Relaxed structures from a DFT study of these cases:
- MoCl5 adsorbed on a full inhibitor layer of dichlorodimethylsilane (bound by SiMe2Cl2 + H* → SiC2H6Cl* + HCl; 3.6 per nm²) on amorphous Al2O3 with 7.2 OH per nm²
- the reaction O-[C2H6ClSi]* + MoCl5 → O-MoCl4* + [C2H6ClSi]Cl at a full inhibitor layer of dichlorodimethylsilane (bound by SiMe2Cl2 + H* → SiC2H6Cl* + HCl; 3.6 per nm²) on amorphous Al2O3 with 7.2 OH per nm²
- the reaction MoCl5 → MoCl4* + Cl* at a full inhibitor layer of dichlorodimethylsilane (bound by SiMe2Cl2 + H* → SiC2H6Cl* + HCl; 3.6 per nm²) on amorphous Al2O3 with 7.2 OH per nm²
- the reaction O-H* + MoCl5 → O-MoCl4* + HCl at a full inhibitor layer of dichlorodimethylsilane (bound by SiMe2Cl2 + H* → SiC2H6Cl* + HCl; 3.6 per nm²) on amorphous Al2O3 with 7.2 OH per nm²
- MoCl5 adsorbed on a full inhibitor layer of dichlorodimethylsilane (bound by SiMe2Cl2 + H* → SiC2H6Cl* + HCl; 3.6 per nm²), less one molecule per cell, on amorphous Al2O3 with 7.2 OH per nm²
- the reaction O-H* + MoCl5 → O-MoCl4* + HCl at a full inhibitor layer of dichlorodimethylsilane (bound by SiMe2Cl2 + H* → SiC2H6Cl* + HCl; 3.6 per nm²), less one molecule per cell, on amorphous Al2O3 with 7.2 OH per nm²
- the reaction MoCl5 → MoCl4* + Cl* at a full inhibitor layer of dichlorodimethylsilane (bound by SiMe2Cl2 + H* → SiC2H6Cl* + HCl; 3.6 per nm²), less one molecule per cell, on amorphous Al2O3 with 7.2 OH per nm²
- the reaction O-[C2H6ClSi]* + MoCl5 → O-MoCl4* + [C2H6ClSi]Cl at a full inhibitor layer of dichlorodimethylsilane (bound by SiMe2Cl2 + H* → SiC2H6Cl* + HCl; 3.6 per nm²), less one molecule per cell, on amorphous Al2O3 with 7.2 OH per nm²

They can include metastable forms and reference structures, such as a clean host or a free molecule. Learned potentials proposed many of the starting structures, and made any amorphous part.

A slab (Al36C6Cl8H29MoO61Si3, net moment 1 μB), relaxed in r2SCAN+rVV10 with the first 52 atoms held:
144
Lattice="10.3634 0 0 -0.0736 10.699 0 0 0 30" pbc="T T F"
H 0.559 4.656 6
H 9.607 0.713 6.199
H 5.632 10.403 6.731
O 0.467 5.129 6.829
O 9.748 10.666 6.761
H 9.216 6.821 7.071
O 5.081 10.394 7.52
H 5.85 3.325 7.611
H 1.074 0.032 7.696
O 8.667 6.339 7.703
O 9.895 2.857 7.856
O 7.309 9.059 7.923
O 7.394 1.112 8.008
O 5.21 2.731 8.013
O 2.407 3.369 8.13
Al 9.449 4.684 8.081
Al 1.776 5.05 8.104
O 2.843 6.349 8.106
Al 8.641 10.293 8.097
O 1.708 0.529 8.281
Al 1.059 2.227 8.485
Al 5.694 1.061 8.626
O 7.882 4.029 8.639
O 9.609 8.793 8.656
Al 8.473 2.212 8.85
Al 5.698 9.097 8.78
Al 8.071 7.672 8.858
O 3.776 9.044 9.201
Al 3.864 3.176 9.336
O 0.419 4.942 9.326
O 9.387 0.712 9.424
Al 3.141 7.388 9.432
O 4.031 1.361 9.509
O 6.329 7.542 9.528
Al 2.936 10.63 9.5
O 5.972 10.427 9.972
Al 6.879 4.149 10.114
O 0.801 2.328 10.245
O 5.134 4.168 10.174
Al 10.305 8.272 10.16
O 1.593 7.613 10.329
O 9.011 7.104 10.36
O 7.605 2.534 10.503
O 2.728 4.054 10.619
Al 0.226 0.58 10.739
O 4.096 6.629 10.674
Al 0.954 4.024 10.781
O 1.936 10.629 10.955
O 7.274 5.504 11.122
Al 5.875 6.843 11.183
O 9.971 9.604 11.252
Al 4.009 4.947 11.604
Al 5.881 10.114 11.64
Al 8.892 5.923 11.696
O 10.062 4.544 11.95
Al 8.005 1.811 12.09
Al 2.001 7.278 12.083
O 9.724 1.301 12.223
O 6.378 8.456 12.207
O 4.386 10.546 12.497
O 6.871 0.547 12.589
O 2.49 5.659 12.58
O 5.237 5.967 12.612
O 0.291 7.442 12.667
Al 2.548 10.395 12.692
O 4.511 3.577 12.767
Al 10.099 9.141 12.9
O 2.747 8.538 13.073
O 7.604 3.116 13.165
O 2.292 1.43 13.294
O 8.621 5.935 13.491
O 0.887 10.229 13.545
Al 0.364 1.21 13.747
Al 3.514 2.536 13.749
Al 6.01 3.341 13.789
Al 9.705 4.344 13.82
Al 7.096 8.531 13.893
Al 5.383 0.235 14.032
O 8.842 8.603 13.973
Al 2.262 5.416 14.326
Al 5.143 6.166 14.31
O 0.216 2.881 14.383
Al 9.959 7.052 14.435
O 5.06 1.911 14.488
O 0.552 5.518 14.52
O 2.589 3.712 14.721
H 1.628 3.34 14.767
O 6.513 7.147 14.779
O 6.645 10.007 14.82
O 6.022 4.724 14.907
O 3.513 6.584 14.875
Al 2.838 8.357 14.948
O 3.874 10.005 14.895
O 9.448 0.835 15.034
Al 7.637 5.614 15.058
O 1.008 8.016 15.207
O 8.63 4.151 15.325
Al 8.081 0.007 15.784
Al 9.238 2.541 15.795
H 3.87 10.245 15.836
O 8.848 6.719 15.902
H 0.886 8.119 16.167
O 7.63 1.674 16.332
H 3.138 2.216 16.723
H 9.325 6.401 16.676
O 2.981 8.518 16.726
H 1.919 0.94 16.92
H 6.901 2.028 16.853
O 8.394 9.642 17.074
H 6.027 7.32 17.171
O 10.118 2.74 17.284
C 2.425 1.774 17.419
H 4.695 6.162 17.447
Cl 1.859 4.955 17.522
C 5.201 7.051 17.833
Cl 5.094 10.255 17.93
Si 1.154 3.01 18.005
Si 3.97 8.431 17.973
Cl 5.4 3.348 18.064
H 3.002 1.362 18.248
Cl 0.008 7.729 18.374
Si 8.978 9.316 18.524
H 0.616 0.124 18.662
Cl 8.117 4.846 18.783
H 5.605 6.805 18.815
C 10.053 0.004 19.226
H 9.505 0.945 19.164
H 7.364 7.698 19.424
C 3.149 8.45 19.63
C 7.751 8.664 19.749
H 2.431 9.267 19.719
H 2.614 7.512 19.795
C 1.049 3.133 19.855
H 6.904 9.338 19.881
Mo 6.645 3.689 19.994
H 0.326 3.897 20.15
H 2.023 3.431 20.25
Cl 6.811 1.506 20.336
H 0.764 2.19 20.321
H 10.237 10.51 20.27
H 3.903 8.562 20.413
H 8.246 8.521 20.712
Cl 4.894 4.803 20.839
Cl 7.852 4.179 21.89

A slab (Al36C6Cl3H29O61Si3), relaxed in r2SCAN+rVV10 with the first 52 atoms held:
138
Lattice="10.3634 0 0 -0.0736 10.699 0 0 0 27.5" pbc="T T F"
H 0.559 4.656 6
H 9.607 0.713 6.199
H 5.632 10.403 6.731
O 0.467 5.129 6.829
O 9.748 10.666 6.761
H 9.216 6.821 7.071
O 5.081 10.394 7.52
H 5.85 3.325 7.611
H 1.074 0.032 7.696
O 8.667 6.339 7.703
O 9.895 2.857 7.856
O 7.309 9.059 7.923
O 7.394 1.112 8.008
O 5.21 2.731 8.013
O 2.407 3.369 8.13
Al 9.449 4.684 8.081
Al 1.776 5.05 8.104
O 2.843 6.349 8.106
Al 8.641 10.293 8.097
O 1.708 0.529 8.281
Al 1.059 2.227 8.485
Al 5.694 1.061 8.626
O 7.882 4.029 8.639
O 9.609 8.793 8.656
Al 8.473 2.212 8.85
Al 5.698 9.097 8.78
Al 8.071 7.672 8.858
O 3.776 9.044 9.201
Al 3.864 3.176 9.336
O 0.419 4.942 9.326
O 9.387 0.712 9.424
Al 3.141 7.388 9.432
O 4.031 1.361 9.509
O 6.329 7.542 9.528
Al 2.936 10.63 9.5
O 5.972 10.427 9.972
Al 6.879 4.149 10.114
O 0.801 2.328 10.245
O 5.134 4.168 10.174
Al 10.305 8.272 10.16
O 1.593 7.613 10.329
O 9.011 7.104 10.36
O 7.605 2.534 10.503
O 2.728 4.054 10.619
Al 0.226 0.58 10.739
O 4.096 6.629 10.674
Al 0.954 4.024 10.781
O 1.936 10.629 10.955
O 7.274 5.504 11.122
Al 5.875 6.843 11.183
O 9.971 9.604 11.252
Al 4.009 4.947 11.604
Al 5.88 10.115 11.641
Al 8.889 5.926 11.697
O 10.061 4.55 11.945
Al 8.003 1.813 12.09
Al 2.003 7.277 12.087
O 9.722 1.3 12.215
O 6.377 8.456 12.203
O 4.383 10.54 12.502
O 6.87 0.55 12.586
O 2.492 5.654 12.579
O 5.241 5.961 12.609
O 0.296 7.449 12.675
Al 2.546 10.393 12.693
O 4.494 3.588 12.795
Al 10.097 9.143 12.899
O 2.753 8.534 13.083
O 7.597 3.116 13.168
O 2.296 1.431 13.308
O 8.626 5.942 13.497
O 0.888 10.231 13.539
Al 0.366 1.213 13.733
Al 3.506 2.543 13.784
Al 6.008 3.338 13.8
Al 9.71 4.354 13.813
Al 7.096 8.53 13.888
Al 5.368 0.231 14.036
O 8.841 8.613 13.971
Al 2.268 5.406 14.325
Al 5.151 6.154 14.307
O 0.215 2.886 14.354
Al 9.97 7.056 14.444
O 5.056 1.907 14.5
O 0.561 5.522 14.502
H 1.626 3.342 14.817
O 2.586 3.709 14.788
O 6.513 7.146 14.768
O 6.634 10.009 14.808
O 6.033 4.721 14.922
O 3.522 6.567 14.872
O 3.877 9.991 14.919
O 9.437 0.841 15.006
Al 2.863 8.341 14.958
Al 7.65 5.622 15.067
O 1.022 8.021 15.218
O 8.644 4.156 15.328
Al 8.073 0.014 15.755
Al 9.268 2.546 15.77
O 8.855 6.74 15.894
H 3.896 10.229 15.862
H 0.939 8.089 16.179
O 7.644 1.689 16.326
O 3.004 8.439 16.743
H 9.209 6.582 16.778
H 6.969 1.982 16.938
H 6.107 7.6 17.057
O 8.32 9.645 17.052
O 10.251 2.69 17.194
H 2.982 2.449 17.313
Cl 1.405 5.341 17.58
H 5.086 6.288 17.696
C 5.441 7.309 17.87
H 1.038 9.704 17.904
H 0.321 0.575 18.043
Si 3.992 8.455 18
Cl 4.822 10.431 18.004
Si 0.895 3.386 18.22
C 2.538 2.53 18.308
Si 8.991 9.549 18.505
C 0.323 10.283 18.494
H 2.449 1.522 18.716
H 6.022 7.316 18.794
H 3.233 3.093 18.936
Cl 9.211 7.51 18.995
H 0.723 10.39 19.504
H 2.571 7.324 19.63
C 3.132 8.263 19.626
H 7.872 0.635 19.697
H 9.535 4.176 19.789
H 2.434 9.074 19.822
C 0.101 3.608 19.88
H 6.963 9.797 19.893
C 7.947 10.263 19.858
H 10.224 2.634 20.314
H 3.861 8.233 20.438
H 0.754 4.142 20.572
H 8.431 10.128 20.827

A slab (Al36C6Cl3H29O61Si3), relaxed in r2SCAN+rVV10 with the first 52 atoms held:
138
Lattice="10.3634 0 0 -0.0736 10.699 0 0 0 27.5" pbc="T T F"
H 0.559 4.656 6
H 9.607 0.713 6.199
H 5.632 10.403 6.731
O 0.467 5.129 6.829
O 9.748 10.666 6.761
H 9.216 6.821 7.071
O 5.081 10.394 7.52
H 5.85 3.325 7.611
H 1.074 0.032 7.696
O 8.667 6.339 7.703
O 9.895 2.857 7.856
O 7.309 9.059 7.923
O 7.394 1.112 8.008
O 5.21 2.731 8.013
O 2.407 3.369 8.13
Al 9.449 4.684 8.081
Al 1.776 5.05 8.104
O 2.843 6.349 8.106
Al 8.641 10.293 8.097
O 1.708 0.529 8.281
Al 1.059 2.227 8.485
Al 5.694 1.061 8.626
O 7.882 4.029 8.639
O 9.609 8.793 8.656
Al 8.473 2.212 8.85
Al 5.698 9.097 8.78
Al 8.071 7.672 8.858
O 3.776 9.044 9.201
Al 3.864 3.176 9.336
O 0.419 4.942 9.326
O 9.387 0.712 9.424
Al 3.141 7.388 9.432
O 4.031 1.361 9.509
O 6.329 7.542 9.528
Al 2.936 10.63 9.5
O 5.972 10.427 9.972
Al 6.879 4.149 10.114
O 0.801 2.328 10.245
O 5.134 4.168 10.174
Al 10.305 8.272 10.16
O 1.593 7.613 10.329
O 9.011 7.104 10.36
O 7.605 2.534 10.503
O 2.728 4.054 10.619
Al 0.226 0.58 10.739
O 4.096 6.629 10.674
Al 0.954 4.024 10.781
O 1.936 10.629 10.955
O 7.274 5.504 11.122
Al 5.875 6.843 11.183
O 9.971 9.604 11.252
Al 4.009 4.947 11.604
Al 5.881 10.119 11.641
Al 8.888 5.925 11.698
O 10.063 4.556 11.947
Al 8.005 1.811 12.091
Al 2.003 7.282 12.091
O 9.726 1.303 12.207
O 6.375 8.453 12.191
O 4.384 10.539 12.504
O 6.88 0.542 12.589
O 2.484 5.654 12.576
O 5.243 5.965 12.61
O 0.3 7.462 12.691
Al 2.547 10.393 12.698
O 4.492 3.596 12.803
Al 10.094 9.155 12.901
O 2.76 8.534 13.087
O 7.597 3.11 13.171
O 2.297 1.439 13.301
O 8.632 5.952 13.498
O 0.892 10.234 13.543
Al 0.376 1.225 13.722
Al 3.504 2.549 13.791
Al 6.01 3.342 13.805
Al 9.715 4.363 13.816
Al 7.088 8.524 13.864
Al 5.354 0.23 14.042
O 8.835 8.636 13.98
O 0.207 2.891 14.349
Al 2.266 5.405 14.321
Al 5.152 6.15 14.31
O 5.056 1.909 14.497
O 0.56 5.526 14.52
Al 9.981 7.062 14.456
O 2.593 3.715 14.799
O 6.511 7.154 14.775
O 6.611 9.986 14.803
H 1.645 3.35 14.872
O 6.043 4.727 14.924
O 3.524 6.555 14.864
O 3.846 10.016 14.919
O 9.426 0.849 14.962
Al 2.876 8.336 14.964
Al 7.656 5.644 15.078
O 1.042 8.008 15.247
O 8.644 4.177 15.324
Al 9.236 2.542 15.737
Al 8.011 10.687 15.693
O 8.874 6.753 15.931
H 3.849 10.265 15.861
H 0.993 7.917 16.211
O 7.617 1.645 16.286
H 8.595 7.556 16.401
O 3.089 8.389 16.735
H 6.929 1.915 16.896
O 8.451 9.57 16.936
H 6.205 7.807 17.089
O 10.184 2.653 17.186
H 0.686 0.592 17.501
H 1.218 9.623 17.566
Cl 1.453 5.195 17.702
H 5.315 6.426 17.773
C 5.58 7.479 17.92
Si 4.031 8.491 18.021
Cl 4.695 10.533 18.04
C 0.611 10.367 18.082
H 8.558 5.139 18.237
Si 9.237 9.798 18.344
Si 0.158 3.667 18.381
H 6.167 7.557 18.837
C 8.985 4.496 19.008
H 1.094 10.582 19.038
H 8.326 1.219 19.071
Cl 9.346 7.928 19.248
H 2.012 2.354 19.342
H 8.246 3.738 19.283
C 8.362 0.208 19.487
C 3.148 8.199 19.617
H 7.266 10.556 19.626
C 1.112 2.831 19.733
H 2.839 7.151 19.658
H 2.253 8.81 19.722
H 9.178 5.113 19.886
H 0.501 2.063 20.214
H 8.845 0.262 20.465
H 1.41 3.554 20.494
H 3.808 8.396 20.464

A slab (Al36C6Cl3H29O61Si3), relaxed in r2SCAN+rVV10 with the first 52 atoms held:
138
Lattice="10.3634 0 0 -0.0736 10.699 0 0 0 27.5" pbc="T T F"
H 0.559 4.656 6
H 9.607 0.713 6.199
H 5.632 10.403 6.731
O 0.467 5.129 6.829
O 9.748 10.666 6.761
H 9.216 6.821 7.071
O 5.081 10.394 7.52
H 5.85 3.325 7.611
H 1.074 0.032 7.696
O 8.667 6.339 7.703
O 9.895 2.857 7.856
O 7.309 9.059 7.923
O 7.394 1.112 8.008
O 5.21 2.731 8.013
O 2.407 3.369 8.13
Al 9.449 4.684 8.081
Al 1.776 5.05 8.104
O 2.843 6.349 8.106
Al 8.641 10.293 8.097
O 1.708 0.529 8.281
Al 1.059 2.227 8.485
Al 5.694 1.061 8.626
O 7.882 4.029 8.639
O 9.609 8.793 8.656
Al 8.473 2.212 8.85
Al 5.698 9.097 8.78
Al 8.071 7.672 8.858
O 3.776 9.044 9.201
Al 3.864 3.176 9.336
O 0.419 4.942 9.326
O 9.387 0.712 9.424
Al 3.141 7.388 9.432
O 4.031 1.361 9.509
O 6.329 7.542 9.528
Al 2.936 10.63 9.5
O 5.972 10.427 9.972
Al 6.879 4.149 10.114
O 0.801 2.328 10.245
O 5.134 4.168 10.174
Al 10.305 8.272 10.16
O 1.593 7.613 10.329
O 9.011 7.104 10.36
O 7.605 2.534 10.503
O 2.728 4.054 10.619
Al 0.226 0.58 10.739
O 4.096 6.629 10.674
Al 0.954 4.024 10.781
O 1.936 10.629 10.955
O 7.274 5.504 11.122
Al 5.875 6.843 11.183
O 9.971 9.604 11.252
Al 4.009 4.947 11.604
Al 5.88 10.114 11.641
Al 8.891 5.925 11.695
O 10.059 4.546 11.945
Al 8.004 1.811 12.089
Al 2 7.276 12.086
O 9.723 1.299 12.22
O 6.379 8.457 12.209
O 4.385 10.543 12.502
O 6.871 0.548 12.589
O 2.492 5.657 12.583
O 5.24 5.964 12.611
O 0.29 7.443 12.668
Al 2.548 10.391 12.691
O 4.508 3.579 12.776
Al 10.098 9.139 12.899
O 2.745 8.537 13.079
O 7.606 3.117 13.166
O 2.299 1.424 13.31
O 8.618 5.937 13.491
O 0.885 10.228 13.543
Al 0.365 1.209 13.74
Al 3.516 2.537 13.765
Al 6.012 3.34 13.79
Al 9.701 4.345 13.811
Al 7.097 8.532 13.897
Al 5.385 0.232 14.033
O 8.843 8.606 13.976
Al 2.261 5.411 14.331
Al 5.145 6.163 14.308
O 0.219 2.884 14.364
Al 9.962 7.051 14.439
O 5.066 1.908 14.492
O 0.55 5.517 14.504
O 2.586 3.707 14.739
H 1.622 3.338 14.766
O 6.51 7.148 14.78
O 6.654 10.014 14.821
O 6.026 4.722 14.914
O 3.517 6.578 14.872
O 3.896 9.985 14.91
O 9.449 0.843 15.029
Al 2.846 8.348 14.954
Al 7.641 5.616 15.057
O 1.011 8.013 15.216
O 8.635 4.15 15.325
Al 8.09 0.012 15.783
Al 9.27 2.551 15.791
O 8.845 6.725 15.897
H 3.928 10.199 15.858
H 0.896 8.11 16.176
O 7.655 1.685 16.351
H 2.488 1.603 16.669
H 9.287 6.466 16.713
O 2.988 8.487 16.734
H 6.972 1.983 16.952
O 8.375 9.663 17.09
O 10.213 2.75 17.238
H 6.055 7.325 17.26
H 4.717 6.163 17.447
Cl 1.773 5.148 17.453
C 2.614 2.086 17.643
H 3.559 2.632 17.625
C 5.207 7.038 17.885
Si 1.165 3.194 18.024
Si 3.959 8.414 17.996
Cl 5.052 10.257 17.954
H 0.611 0.206 18.42
H 2.704 1.293 18.387
Cl 10.207 7.709 18.492
Si 8.96 9.413 18.557
H 5.576 6.752 18.871
C 10.15 0.074 19.122
H 9.597 1.015 19.162
H 7.081 8.164 19.557
C 3.096 8.444 19.63
H 2.371 9.258 19.681
C 0.883 3.412 19.845
H 2.56 7.506 19.791
C 7.703 9.007 19.854
H 0.047 4.094 20.018
H 7.047 9.858 20.044
H 0.123 10.561 20.112
H 0.664 2.464 20.337
H 1.768 3.846 20.315
H 3.823 8.573 20.435
H 8.214 8.746 20.783

A slab (Al36C6Cl8H29MoO61Si3, net moment 1 μB), relaxed in r2SCAN+rVV10 with the first 52 atoms held:
144
Lattice="10.3634 0 0 -0.0736 10.699 0 0 0 30" pbc="T T F"
H 0.559 4.656 6
H 9.607 0.713 6.199
H 5.632 10.403 6.731
O 0.467 5.129 6.829
O 9.748 10.666 6.761
H 9.216 6.821 7.071
O 5.081 10.394 7.52
H 5.85 3.325 7.611
H 1.074 0.032 7.696
O 8.667 6.339 7.703
O 9.895 2.857 7.856
O 7.309 9.059 7.923
O 7.394 1.112 8.008
O 5.21 2.731 8.013
O 2.407 3.369 8.13
Al 9.449 4.684 8.081
Al 1.776 5.05 8.104
O 2.843 6.349 8.106
Al 8.641 10.293 8.097
O 1.708 0.529 8.281
Al 1.059 2.227 8.485
Al 5.694 1.061 8.626
O 7.882 4.029 8.639
O 9.609 8.793 8.656
Al 8.473 2.212 8.85
Al 5.698 9.097 8.78
Al 8.071 7.672 8.858
O 3.776 9.044 9.201
Al 3.864 3.176 9.336
O 0.419 4.942 9.326
O 9.387 0.712 9.424
Al 3.141 7.388 9.432
O 4.031 1.361 9.509
O 6.329 7.542 9.528
Al 2.936 10.63 9.5
O 5.972 10.427 9.972
Al 6.879 4.149 10.114
O 0.801 2.328 10.245
O 5.134 4.168 10.174
Al 10.305 8.272 10.16
O 1.593 7.613 10.329
O 9.011 7.104 10.36
O 7.605 2.534 10.503
O 2.728 4.054 10.619
Al 0.226 0.58 10.739
O 4.096 6.629 10.674
Al 0.954 4.024 10.781
O 1.936 10.629 10.955
O 7.274 5.504 11.122
Al 5.875 6.843 11.183
O 9.971 9.604 11.252
Al 4.009 4.947 11.604
Al 5.875 10.146 11.646
Al 8.891 5.947 11.691
O 10.005 4.484 11.86
Al 8.015 1.85 12.11
Al 1.991 7.248 12.083
O 9.723 1.311 12.249
O 6.351 8.461 12.189
O 4.365 10.575 12.502
O 6.851 0.619 12.574
O 2.474 5.622 12.613
O 5.219 5.972 12.617
O 0.254 7.364 12.612
O 4.566 3.542 12.714
Al 2.532 10.399 12.688
Al 10.111 9.072 12.91
O 2.701 8.537 13.064
O 7.722 3.187 13.281
O 2.225 1.513 13.358
O 8.601 5.837 13.462
O 0.887 10.219 13.515
Al 9.543 4.259 13.611
Al 3.56 2.54 13.747
Al 0.333 1.186 13.793
Al 6.037 3.394 13.812
Al 7.061 8.448 13.865
O 8.811 8.521 13.949
Al 5.378 0.221 14.047
Al 5.065 6.18 14.307
O 0.46 5.32 14.439
Al 2.184 5.413 14.372
Al 9.845 6.869 14.386
O 5.101 1.911 14.463
O 10.109 2.824 14.483
O 6.659 9.958 14.732
O 2.972 3.86 14.83
O 5.977 4.758 14.936
O 3.435 6.63 14.898
O 6.383 7.197 14.857
O 3.9 9.962 14.891
Al 2.748 8.374 14.967
O 0.913 7.852 15.126
O 9.605 0.543 15.185
H 3.169 3.801 15.783
H 3.945 10.14 15.848
Al 8.018 10.49 15.752
H 2.084 1.841 15.854
Al 9.294 2.16 15.929
Al 7.175 5.816 15.863
O 8.836 6.518 15.893
O 7.609 1.534 16.133
H 0.776 8.04 16.073
H 6.857 1.877 16.648
O 2.656 8.726 16.722
H 9.231 6.637 16.776
C 2.153 1.591 16.915
O 7.696 4.308 16.914
H 1.698 0.603 17.021
O 8.254 9.485 17.105
H 3.204 1.513 17.188
O 10.004 2.663 17.388
Cl 1.751 4.801 17.388
Cl 5.059 3.096 17.498
Cl 6.235 6.48 17.739
Cl 5.207 9.764 17.755
Si 1.158 2.827 17.902
Si 3.34 8.834 18.178
H 3.713 6.367 18.445
Cl 10.277 7.688 18.356
H 0.508 0.029 18.551
Mo 6.985 4.137 18.558
Si 8.855 9.259 18.581
H 9.433 0.909 19.069
C 3.504 7.229 19.069
C 9.893 10.665 19.149
H 2.659 0.337 19.18
Cl 7.39 2.073 19.433
C 2.718 10.001 19.479
H 2.553 7.052 19.58
C 1.43 2.821 19.723
Cl 8.765 5.029 19.722
H 7.144 7.838 19.725
H 4.28 7.293 19.834
H 2.486 3.022 19.923
C 7.7 8.749 19.926
H 1.81 9.632 19.952
H 6.992 9.558 20.119
H 1.159 1.875 20.186
H 0.835 3.613 20.18
H 3.507 9.988 20.238
H 10.181 10.529 20.192
Cl 5.541 4.745 20.265
H 8.293 8.593 20.831

A slab (Al36C6Cl8H29MoO61Si3, net moment 1 μB), relaxed in r2SCAN+rVV10 with the first 52 atoms held:
144
Lattice="10.3634 0 0 -0.0736 10.699 0 0 0 30" pbc="T T F"
H 0.559 4.656 6
H 9.607 0.713 6.199
H 5.632 10.403 6.731
O 0.467 5.129 6.829
O 9.748 10.666 6.761
H 9.216 6.821 7.071
O 5.081 10.394 7.52
H 5.85 3.325 7.611
H 1.074 0.032 7.696
O 8.667 6.339 7.703
O 9.895 2.857 7.856
O 7.309 9.059 7.923
O 7.394 1.112 8.008
O 5.21 2.731 8.013
O 2.407 3.369 8.13
Al 9.449 4.684 8.081
Al 1.776 5.05 8.104
O 2.843 6.349 8.106
Al 8.641 10.293 8.097
O 1.708 0.529 8.281
Al 1.059 2.227 8.485
Al 5.694 1.061 8.626
O 7.882 4.029 8.639
O 9.609 8.793 8.656
Al 8.473 2.212 8.85
Al 5.698 9.097 8.78
Al 8.071 7.672 8.858
O 3.776 9.044 9.201
Al 3.864 3.176 9.336
O 0.419 4.942 9.326
O 9.387 0.712 9.424
Al 3.141 7.388 9.432
O 4.031 1.361 9.509
O 6.329 7.542 9.528
Al 2.936 10.63 9.5
O 5.972 10.427 9.972
Al 6.879 4.149 10.114
O 0.801 2.328 10.245
O 5.134 4.168 10.174
Al 10.305 8.272 10.16
O 1.593 7.613 10.329
O 9.011 7.104 10.36
O 7.605 2.534 10.503
O 2.728 4.054 10.619
Al 0.226 0.58 10.739
O 4.096 6.629 10.674
Al 0.954 4.024 10.781
O 1.936 10.629 10.955
O 7.274 5.504 11.122
Al 5.875 6.843 11.183
O 9.971 9.604 11.252
Al 4.009 4.947 11.604
Al 5.911 10.128 11.65
Al 8.875 5.933 11.709
O 10.035 4.548 11.916
Al 8.038 1.82 12.075
Al 1.998 7.286 12.1
O 9.744 1.289 12.219
O 6.413 8.434 12.173
O 4.417 10.504 12.543
O 6.918 0.564 12.566
O 2.496 5.67 12.576
O 5.238 5.97 12.611
O 4.561 3.551 12.714
O 0.266 7.476 12.706
Al 2.561 10.38 12.699
Al 10.112 9.162 12.908
O 7.712 3.165 13.139
O 2.719 8.552 13.106
O 2.339 1.4 13.294
O 8.634 5.993 13.517
O 0.858 10.258 13.606
Al 0.381 1.246 13.724
Al 3.576 2.514 13.714
Al 6.075 3.332 13.716
Al 9.617 4.311 13.762
Al 7.064 8.42 13.851
Al 5.399 0.181 14.093
O 8.817 8.864 14.07
O 0.259 2.898 14.298
Al 2.286 5.393 14.334
Al 5.183 6.107 14.319
O 5.134 1.893 14.431
O 0.57 5.435 14.44
Al 10.042 6.947 14.451
O 2.625 3.684 14.649
H 1.651 3.325 14.657
O 6.679 9.922 14.749
O 6.536 7.09 14.812
O 6.05 4.656 14.864
O 3.553 6.561 14.86
Al 2.884 8.305 15.02
O 3.948 9.922 14.982
O 9.306 0.992 15.086
O 1.041 7.961 15.22
O 8.701 4.117 15.353
Al 7.626 5.574 15.352
Al 8.355 10.203 15.379
Al 9.539 2.645 15.887
O 8.941 6.762 15.869
H 4.029 10.057 15.94
H 0.94 8.013 16.189
H 3.136 1.652 16.498
H 4.02 3.164 16.808
H 9.22 6.883 16.788
O 2.952 8.441 16.804
H 5.775 1.963 16.947
O 8.658 9.605 16.937
O 0.491 2.646 16.999
C 3.327 2.437 17.235
Cl 6.049 0.744 17.253
Cl 1.853 5.267 17.259
O 8.292 2.664 17.511
Cl 6.845 5.376 17.614
Cl 5.776 8.423 17.59
Si 1.747 3.234 17.789
H 1.059 0.068 18.039
H 3.806 1.981 18.098
Si 3.773 8.36 18.188
Cl 0.103 7.768 18.423
Si 9.282 9.522 18.417
H 3.42 0.063 18.723
H 10.162 1.127 18.678
C 0.236 0.136 18.753
H 4.082 5.962 18.79
Mo 7.776 3.5 18.916
C 3.698 6.859 19.273
C 3.48 9.836 19.279
C 1.704 3.164 19.638
H 2.69 6.66 19.64
Cl 5.628 3.294 19.672
H 7.603 8.285 19.726
H 0.635 0.019 19.761
Cl 9.133 5.069 19.82
C 8.074 9.265 19.79
H 7.293 10.027 19.783
H 2.585 9.669 19.882
H 1.979 2.156 19.959
H 2.456 3.853 20.032
H 4.324 9.966 19.96
H 0.745 3.413 20.085
H 4.339 7.078 20.133
Cl 8.423 2.031 20.566
H 8.608 9.336 20.741
